Relaxed structures: Cmcm InVO4(112) on Cmcm TlI(010)

2 cells of InVO4(112) on 5 of TlI(010), with [1-10] along [201]; the film is strained by +3.6% and −2.3% in the plane and −0.1% along its normal. The learned potential PET-MAD placed the film on the substrate, for up to three pairs of terminations. DFT then relaxed up to 6 Å on each side of the interface, with the rest of the substrate held and the rest of the film rigid, and the same atoms of each slab alone.

The interface (30 I, 28 In, 112 O, 30 Tl and 28 V atoms), relaxed in r2SCAN+rVV10:
228
Lattice="-9.1852 5.2152 0 -4.5926 -10.4305 0 0 0 51.2" pbc="T T F"
Tl -6.891 -6.531 6.672
Tl -11.484 -1.316 6.672
Tl -6.891 -1.316 6.672
Tl -2.298 -1.316 6.672
Tl -6.891 3.899 6.672
I -4.598 -9.131 7.03
I -9.191 -3.915 7.03
I -4.598 -3.915 7.03
I -9.191 1.3 7.03
I -4.598 1.3 7.03
I -11.475 -6.515 9.983
I -6.882 -6.515 9.983
I -11.475 -1.299 9.983
I -6.882 -1.299 9.983
I -2.289 -1.299 9.983
Tl -4.592 -9.124 10.345
Tl -9.184 -3.909 10.345
Tl -4.592 -3.909 10.345
Tl -9.184 1.306 10.345
Tl -4.592 1.306 10.345
Tl -9.185 -6.519 13.083
Tl -4.593 -6.519 13.083
Tl -9.185 -1.304 13.083
Tl -4.593 -1.304 13.083
Tl -9.185 3.911 13.083
I -11.482 -3.911 13.482
I -6.889 -3.911 13.482
I -2.296 -3.911 13.482
I -6.889 1.304 13.482
I -2.296 1.304 13.482
I -9.185 -6.519 16.405
I -4.593 -6.519 16.405
I -9.185 -1.304 16.405
I -4.593 -1.304 16.405
I -9.185 3.911 16.405
Tl -11.482 -3.911 16.803
Tl -6.889 -3.911 16.803
Tl -2.296 -3.911 16.803
Tl -6.889 1.304 16.803
Tl -2.296 1.304 16.803
Tl -2.247 -1.192 19.406
Tl -6.881 3.863 19.45
Tl -6.868 -6.626 19.541
Tl -6.922 -1.327 19.461
I -4.498 -3.874 19.711
Tl -11.466 -1.338 19.668
I -9.258 -3.982 19.772
I -9.166 1.306 19.912
I -4.502 -9.187 20.133
I -4.642 1.226 20.097
I -6.932 -6.168 22.674
I -7.167 -1.872 22.693
Tl -4.64 -3.956 23.027
Tl -10.441 2.343 23.019
Tl -9.483 -4.116 23.22
I -11.05 -0.915 23.266
I -7.462 3.972 23.418
I -2.13 0.535 23.551
Tl -5.643 0.761 23.586
O -8.597 1.175 24.33
Tl -4.136 -8.126 24.422
O -4.318 -1.409 24.434
O -2.555 -3.207 25.464
O -4.581 -5.495 25.687
O -11.304 -4.419 25.795
O -9.097 -2.798 25.762
V -3.75 -2.002 25.836
O -7.013 -0.501 25.793
O -6.782 -7.159 25.867
V -8.273 0.671 25.853
In -11.616 -6.429 26.209
In -2.505 -5.172 26.154
In -2.426 1.255 26.223
In -7.08 -2.499 26.298
O -9.65 0.054 26.603
V -5.932 -5.91 26.653
V -10.445 -3.248 26.7
O -5.047 -2.709 26.664
O -3.053 -0.667 26.842
O -7.654 2.085 26.796
O -5.05 -9.367 26.998
O -9.687 -6.773 26.993
O -7.085 -4.589 26.986
O -11.653 -1.973 27.003
O -5.356 -6.548 28.08
O -9.953 -3.973 28.108
O -3.441 1.704 28.112
O -7.99 4.375 28.146
O -2.97 -4.776 28.282
O -7.613 -2.191 28.364
V -4.584 -10.011 28.482
V -9.19 -7.433 28.454
O -5.547 -0.35 28.521
O -10.133 2.301 28.528
In -3.417 -6.759 28.923
In -7.999 -4.208 28.928
In -3.447 -0.315 28.912
In -8.034 2.33 28.898
V -2.24 -3.57 29.337
O -1.316 -0.192 29.258
O -5.912 2.393 29.251
V -6.846 -0.955 29.354
O -3.889 -8.781 29.533
O -8.485 -6.215 29.526
O -3.442 -2.315 29.709
O -8.032 0.322 29.701
O -6.084 -4.401 29.842
O -10.686 -1.791 29.846
O -6.306 -1.677 30.743
O -10.898 0.931 30.743
O -4.345 -6.374 30.863
O -8.938 -3.767 30.863
O -3.867 0.094 30.992
O -8.459 2.701 30.992
O -6.476 -8.429 31.198
O -11.069 -5.821 31.198
V -5.554 -5.12 31.234
V -10.146 -2.513 31.234
In -4.353 -8.406 31.632
In -8.946 -5.798 31.632
In -4.356 -1.888 31.631
In -8.949 0.719 31.631
V -3.157 1.345 32.031
V -7.75 3.952 32.031
O -6.826 -5.78 32.067
O -11.418 -3.173 32.067
O -4.843 -3.87 32.273
O -9.435 -1.262 32.273
O -8.957 -7.83 32.4
O -13.55 -5.222 32.4
O -2.41 -2.098 32.524
O -7.003 0.51 32.524
O -2.663 0.645 33.458
O -7.256 3.253 33.458
O -5.296 -1.445 33.577
O -9.888 1.163 33.577
O -4.817 -8.015 33.706
O -9.409 -5.407 33.706
O -2.833 -6.107 33.913
O -7.426 -3.499 33.913
V -1.911 -2.798 33.949
V -6.504 -0.191 33.949
In -5.307 -9.997 34.345
In -9.899 -7.389 34.345
In -5.303 -3.476 34.347
In -9.896 -0.869 34.347
V -4.107 -6.764 34.745
V -8.7 -4.156 34.745
O -3.183 -3.458 34.782
O -7.776 -0.851 34.782
O -1.2 -1.548 34.987
O -5.793 1.059 34.987
O -5.315 -5.508 35.115
O -9.907 -2.9 35.115
O -7.953 -7.599 35.238
O -12.546 -4.991 35.238
O -3.613 -7.464 36.172
O -8.206 -4.856 36.172
O -1.653 0.877 36.292
O -6.246 3.485 36.292
O -5.767 -3.085 36.421
O -10.36 -0.478 36.421
O -3.784 -1.177 36.627
O -8.376 1.43 36.627
V -7.454 -8.299 36.663
V -12.047 -5.691 36.663
In -6.257 -5.067 37.06
In -10.849 -2.46 37.06
In -1.661 -1.155 37.061
In -6.253 1.453 37.061
V -5.058 -1.834 37.46
V -9.65 0.773 37.46
O -4.134 1.471 37.496
O -8.726 4.079 37.496
O -6.743 -7.049 37.702
O -11.336 -4.441 37.702
O -1.672 -3.186 37.829
O -6.265 -0.578 37.829
O -4.31 -5.277 37.953
O -8.903 -2.669 37.953
O -4.511 -2.536 38.858
O -9.103 0.072 38.858
O -7.176 -4.655 38.991
O -11.769 -2.047 38.991
O -2.127 -0.803 39.135
O -6.719 1.804 39.135
V -3.782 -5.998 39.345
V -8.374 -3.391 39.345
O -4.706 -9.361 39.405
O -9.299 -6.753 39.405
In -7.172 -6.621 39.806
In -11.765 -4.013 39.806
In -2.609 -2.78 39.825
In -7.202 -0.172 39.825
V -1.467 0.474 40.137
V -6.059 3.082 40.137
O -5.075 -6.623 40.176
O -9.668 -4.015 40.176
O -7.28 -8.713 40.354
O -11.873 -6.106 40.354
O -3.024 -4.787 40.371
O -7.616 -2.179 40.371
O -5.262 -0.383 40.722
O -9.854 2.225 40.722
O -1.092 -0.142 41.651
O -5.685 2.465 41.651
O -3.601 -2.419 41.758
O -8.194 0.188 41.758
O -7.621 -6.541 41.913
O -12.213 -3.933 41.913
V -4.72 -1.084 42.14
V -9.313 1.524 42.14
In -3.725 2.002 42.208
In -8.317 4.609 42.208
O -5.519 -4.554 42.408
O -10.111 -1.946 42.408
In -3.492 -4.602 42.476
In -8.085 -1.994 42.476
O -6.073 -1.586 42.995
O -3.901 0.204 43.022
O -10.665 1.021 42.995
O -8.494 2.811 43.022
V -6.96 -5.208 43.078
V -11.552 -2.6 43.078
O -3.472 -6.505 43.223
O -8.065 -3.897 43.223
O -6.744 -5.92 44.484
O -11.336 -3.312 44.484

The strained slab of Cmcm InVO4(112) alone (28 In, 112 O and 28 V atoms), relaxed in r2SCAN+rVV10:
168
Lattice="-9.1852 5.2152 0 -4.5926 -10.4305 0 0 0 33.6" pbc="T T F"
O -3.856 -1.105 6.668
O -8.432 1.507 6.665
O -2.54 -3.111 7.957
O -7.128 -0.504 7.962
O -6.727 -7.202 8.141
O -11.319 -4.594 8.141
V -3.654 -1.81 8.08
V -8.241 0.799 8.077
O -4.541 -5.429 8.16
O -9.133 -2.821 8.161
In -2.531 -5.029 8.685
O -5.093 -2.467 8.748
In -7.123 -2.422 8.687
O -9.687 0.143 8.735
In -6.904 -9.015 8.942
In -11.497 -6.407 8.942
V -5.895 -5.924 9.019
V -10.488 -3.316 9.019
O -3.007 -0.477 9.242
O -7.599 2.131 9.243
O -7.015 -4.59 9.404
O -11.606 -1.981 9.404
O -4.943 -9.464 9.507
O -9.536 -6.856 9.507
O -5.356 -6.62 10.44
O -9.949 -4.011 10.44
O -3.001 -4.82 10.785
O -7.595 -2.212 10.786
O -3.331 1.714 10.8
O -7.924 4.322 10.8
V -4.556 -10.084 11.02
V -9.149 -7.476 11.02
O -5.54 -0.375 10.975
O -10.132 2.232 10.974
In -3.414 -6.829 11.333
In -8.007 -4.222 11.334
In -3.442 -0.377 11.353
In -8.034 2.232 11.353
V -2.241 -3.607 11.806
V -6.835 -0.999 11.806
O -1.315 -0.25 11.755
O -5.907 2.358 11.756
O -3.89 -8.81 12.018
O -8.482 -6.203 12.018
O -3.446 -2.351 12.159
O -8.039 0.257 12.159
O -6.104 -4.454 12.296
O -10.697 -1.847 12.296
O -6.309 -1.718 13.202
O -10.901 0.89 13.202
O -4.348 -6.415 13.321
O -8.941 -3.808 13.321
O -3.87 0.053 13.451
O -8.462 2.66 13.451
O -6.479 -8.47 13.657
O -11.071 -5.862 13.657
V -5.557 -5.161 13.693
V -10.149 -2.554 13.693
In -4.356 -8.447 14.091
In -8.949 -5.839 14.091
In -4.359 -1.929 14.089
In -8.952 0.678 14.089
O -6.829 -5.821 14.526
O -11.421 -3.214 14.526
V -3.16 1.304 14.49
V -7.753 3.911 14.49
O -4.846 -3.911 14.731
O -9.438 -1.303 14.731
O -8.96 -7.871 14.859
O -13.553 -5.263 14.859
O -2.413 -2.139 14.982
O -7.006 0.469 14.982
O -2.666 0.604 15.916
O -7.259 3.212 15.916
O -5.298 -1.486 16.036
O -9.891 1.122 16.036
O -4.82 -8.056 16.165
O -9.412 -5.448 16.165
O -2.836 -6.148 16.371
O -7.429 -3.54 16.371
V -1.914 -2.839 16.407
V -6.507 -0.232 16.407
In -5.306 -3.517 16.805
In -9.899 -0.91 16.805
In -0.717 0.393 16.804
In -5.309 3 16.804
V -4.11 -6.805 17.204
V -8.703 -4.197 17.204
O -3.186 -3.499 17.24
O -7.779 -0.892 17.24
O -1.203 -1.589 17.446
O -5.796 1.019 17.446
O -5.318 -5.549 17.573
O -9.91 -2.941 17.573
O -7.956 -7.64 17.697
O -12.548 -5.032 17.697
O -3.616 -7.505 18.631
O -8.209 -4.897 18.631
O -1.656 0.836 18.75
O -6.249 3.444 18.75
O -5.77 -3.126 18.88
O -10.362 -0.518 18.88
V -7.457 -8.34 19.122
V -12.05 -5.732 19.122
O -3.786 -1.218 19.086
O -8.379 1.389 19.086
In -6.26 -5.108 19.518
In -10.852 -2.501 19.518
In -1.664 -1.195 19.52
In -6.256 1.412 19.52
V -5.061 -1.875 19.919
V -9.653 0.732 19.919
O -4.136 1.43 19.955
O -8.729 4.038 19.955
O -6.746 -7.09 20.16
O -11.339 -4.482 20.16
O -1.675 -3.227 20.288
O -6.268 -0.619 20.288
O -4.313 -5.318 20.411
O -8.906 -2.71 20.411
O -4.514 -2.577 21.316
O -9.106 0.031 21.316
O -7.179 -4.696 21.45
O -11.772 -2.088 21.45
O -2.129 -0.844 21.594
O -6.722 1.763 21.594
V -3.785 -6.039 21.804
V -8.377 -3.432 21.804
O -4.709 -9.402 21.864
O -9.302 -6.794 21.864
In -7.175 -6.662 22.265
In -11.768 -4.054 22.265
In -2.612 -2.821 22.283
In -7.205 -0.213 22.283
O -5.078 -6.664 22.635
O -9.671 -4.056 22.635
V -1.47 0.433 22.595
V -6.062 3.041 22.595
O -7.283 -8.754 22.813
O -11.876 -6.147 22.813
O -3.027 -4.828 22.83
O -7.619 -2.22 22.83
O -5.265 -0.424 23.18
O -9.857 2.184 23.18
O -1.095 -0.183 24.11
O -5.688 2.424 24.11
O -3.604 -2.46 24.217
O -8.196 0.147 24.217
O -7.624 -6.582 24.371
O -12.216 -3.974 24.371
V -4.723 -1.125 24.599
V -9.316 1.483 24.599
In -3.728 1.961 24.666
In -8.32 4.568 24.666
O -5.522 -4.595 24.867
In -3.495 -4.643 24.935
O -10.114 -1.987 24.867
In -8.087 -2.035 24.935
V -6.963 -5.249 25.537
V -11.555 -2.641 25.537
O -6.076 -1.627 25.454
O -3.904 0.163 25.48
O -10.668 0.981 25.454
O -8.497 2.77 25.48
O -3.475 -6.546 25.682
O -8.068 -3.938 25.682
O -6.747 -5.961 26.943
O -11.339 -3.353 26.943
